Relaxed crystal structures

Mg3SeS2 (Immm), relaxed in r2SCAN:
{"group": "Immm", "cell": {"a": 3.734, "b": 11.218, "c": 5.29}, "sites": [["Se", "2a", 0, 0, 0], ["S", "4g", 0, 0.3335, 0], ["Mg", "2c", 0.5, 0.5, 0], ["Mg", "4h", 0, 0.3253, 0.5]]}

Ca3Mg5S8 (R-3m), relaxed in r2SCAN:
{"group": "R-3m", "cell": {"a": 7.618, "c": 18.668}, "sites": [["Mg", "3a", 0, 0, 0], ["Ca", "9e", 0.5, 0, 0], ["Mg", "3b", 0, 0, 0.5], ["Mg", "9d", 0.5, 0, 0.5], ["S", "6c", 0, 0, 0.2431], ["S", "18h", 0.1617, 0.8383, 0.0883]]}

LiCa3YMg3S8 (R-3m), relaxed in r2SCAN:
{"group": "R-3m", "cell": {"a": 7.75, "c": 18.692}, "sites": [["Y", "3a", 0, 0, 0], ["Ca", "9e", 0.5, 0, 0], ["Li", "3b", 0, 0, 0.5], ["Mg", "9d", 0.5, 0, 0.5], ["S", "6c", 0, 0, 0.2429], ["S", "18h", 0.1621, 0.8379, 0.088]]}

LiCa4YMg2S8 (C2/m), relaxed in r2SCAN:
{"group": "C2/m", "cell": {"a": 13.437, "b": 7.812, "c": 7.811, "beta": 124.66}, "sites": [["Y", "2a", 0, 0, 0], ["Li", "2d", 0, 0.5, 0.5], ["Ca", "2b", 0, 0.5, 0], ["Ca", "2c", 0, 0, 0.5], ["Mg", "4e", 0.25, 0.25, 0], ["Ca", "4f", 0.25, 0.25, 0.5], ["S", "4i", 0.2488, 0, 0.235], ["S", "4i", 0.2501, 0, 0.7642], ["S", "8j", 0.0066, 0.2479, 0.7586]]}

NaCa4Mg2ScS8 (C2/m), relaxed in r2SCAN:
{"group": "C2/m", "cell": {"a": 13.603, "b": 7.789, "c": 7.789, "beta": 125.83}, "sites": [["Na", "2a", 0, 0, 0], ["Sc", "2d", 0, 0.5, 0.5], ["Ca", "2b", 0, 0.5, 0], ["Ca", "2c", 0, 0, 0.5], ["Mg", "4e", 0.25, 0.25, 0], ["Ca", "4f", 0.25, 0.25, 0.5], ["S", "4i", 0.2611, 0, 0.2472], ["S", "4i", 0.2499, 0, 0.7643], ["S", "8j", 0.0065, 0.2622, 0.7444]]}

LiCa4LaMg2S8 (C2/m), relaxed in r2SCAN:
{"group": "C2/m", "cell": {"a": 13.559, "b": 7.887, "c": 7.885, "beta": 124.69}, "sites": [["La", "2a", 0, 0, 0], ["Li", "2d", 0, 0.5, 0.5], ["Ca", "2b", 0, 0.5, 0], ["Ca", "2c", 0, 0, 0.5], ["Mg", "4e", 0.25, 0.25, 0], ["Ca", "4f", 0.25, 0.25, 0.5], ["S", "4i", 0.2558, 0, 0.2421], ["S", "4i", 0.25, 0, 0.7639], ["S", "8j", 0.0064, 0.2551, 0.7513]]}

LiCa3YMg3S8 (R-3m), relaxed in PBEsol:
{"group": "R-3m", "cell": {"a": 7.696, "c": 18.515}, "sites": [["Y", "3a", 0, 0, 0], ["Ca", "9e", 0.5, 0, 0], ["Li", "3b", 0, 0, 0.5], ["Mg", "9d", 0.5, 0, 0.5], ["S", "6c", 0, 0, 0.2431], ["S", "18h", 0.1626, 0.8374, 0.0879]]}

LiCaLuMgS4 (P2/m), relaxed in PBEsol:
{"group": "P2/m", "cell": {"a": 6.478, "b": 3.804, "c": 6.678, "beta": 109.65}, "sites": [["Lu", "1a", 0, 0, 0], ["Li", "1g", 0.5, 0, 0.5], ["Mg", "1e", 0.5, 0.5, 0], ["Ca", "1f", 0, 0.5, 0.5], ["S", "2m", 0.2617, 0, 0.7661], ["S", "2n", 0.2533, 0.5, 0.2396]]}

LiCa3YMg3SeS7 (R3m), relaxed in PBEsol:
{"group": "R3m", "cell": {"a": 7.744, "c": 18.641}, "sites": [["Y", "3a", 0, 0, 0], ["Ca", "9b", 0.5015, 0.4985, 0.001], ["Li", "3a", 0, 0, 0.4998], ["Mg", "9b", 0.497, 0.503, 0.4991], ["Se", "3a", 0, 0, 0.2422], ["S", "3a", 0, 0, 0.7572], ["S", "9b", 0.1624, 0.8376, 0.0872], ["S", "9b", 0.8377, 0.1623, 0.9124]]}

LiCa3YMg3SeS7 (R3m), relaxed in r2SCAN:
{"group": "R3m", "cell": {"a": 7.798, "c": 18.819}, "sites": [["Y", "3a", 0, 0, 0], ["Ca", "9b", 0.5015, 0.4985, 0.0011], ["Li", "3a", 0, 0, 0.4998], ["Mg", "9b", 0.4971, 0.5029, 0.4992], ["Se", "3a", 0, 0, 0.242], ["S", "3a", 0, 0, 0.7575], ["S", "9b", 0.162, 0.838, 0.0872], ["S", "9b", 0.8382, 0.1618, 0.9123]]}

LiCa3YMg3SeS7 (Cm), relaxed in r2SCAN:
{"group": "Cm", "cell": {"a": 13.294, "b": 7.811, "c": 7.726, "beta": 124.71}, "sites": [["Y", "2a", 0, 0, 0], ["Li", "2a", 0.5056, 0, 0.511], ["Ca", "2a", 0.5004, 0, 0.0006], ["Mg", "2a", 0.0008, 0, 0.5001], ["Mg", "4b", 0.2506, 0.2547, -0.0025], ["Ca", "4b", 0.2503, 0.2525, 0.5036], ["Se", "2a", 0.2581, 0, 0.2429], ["S", "2a", 0.7498, 0, 0.7645], ["S", "2a", 0.2433, 0, 0.7559], ["S", "2a", 0.758, 0, 0.2445], ["S", "4b", 0.0078, 0.242, 0.752], ["S", "4b", 0.9943, 0.2413, 0.2487]]}

LiCa3YMg3SeS7 (Pm), relaxed in r2SCAN:
{"group": "Pm", "cell": {"a": 6.977, "b": 4.019, "c": 13.216, "beta": 90.05}, "sites": [["S", "1a", 0, 0, 0], ["S", "1b", 0.4886, 0.5, -0.0032], ["Ca", "1a", 0.6693, 0, 0.1254], ["Ca", "1b", 0.1561, 0.5, 0.1249], ["Se", "1a", 0.3283, 0, 0.2527], ["S", "1b", 0.8334, 0.5, 0.2541], ["Y", "1a", -0.0086, 0, 0.3885], ["Ca", "1b", 0.5007, 0.5, 0.3907], ["S", "1a", 0.6742, 0, 0.4927], ["S", "1b", 0.1545, 0.5, 0.4898], ["Mg", "1a", 0.6714, 0, 0.6774], ["Mg", "1b", 0.1533, 0.5, 0.6761], ["S", "1a", 0.3294, 0, 0.7349], ["S", "1b", 0.8289, 0.5, 0.7393], ["Mg", "1a", 0.322, 0, 0.916], ["Li", "1b", 0.8343, 0.5, 0.9153]]}

LiCa3YMg3SeS7 (R3m), relaxed in r2SCAN:
{"group": "R3m", "cell": {"a": 7.719, "c": 19.204}, "sites": [["Li", "3a", 0, 0, 0], ["Ca", "9b", 0.5015, 0.4985, 0.0009], ["Y", "3a", 0, 0, 0.4996], ["Mg", "9b", 0.4971, 0.5029, 0.499], ["Se", "3a", 0, 0, 0.2416], ["S", "3a", 0, 0, 0.7577], ["S", "9b", 0.1629, 0.8371, 0.0875], ["S", "9b", 0.8372, 0.1628, 0.9117]]}
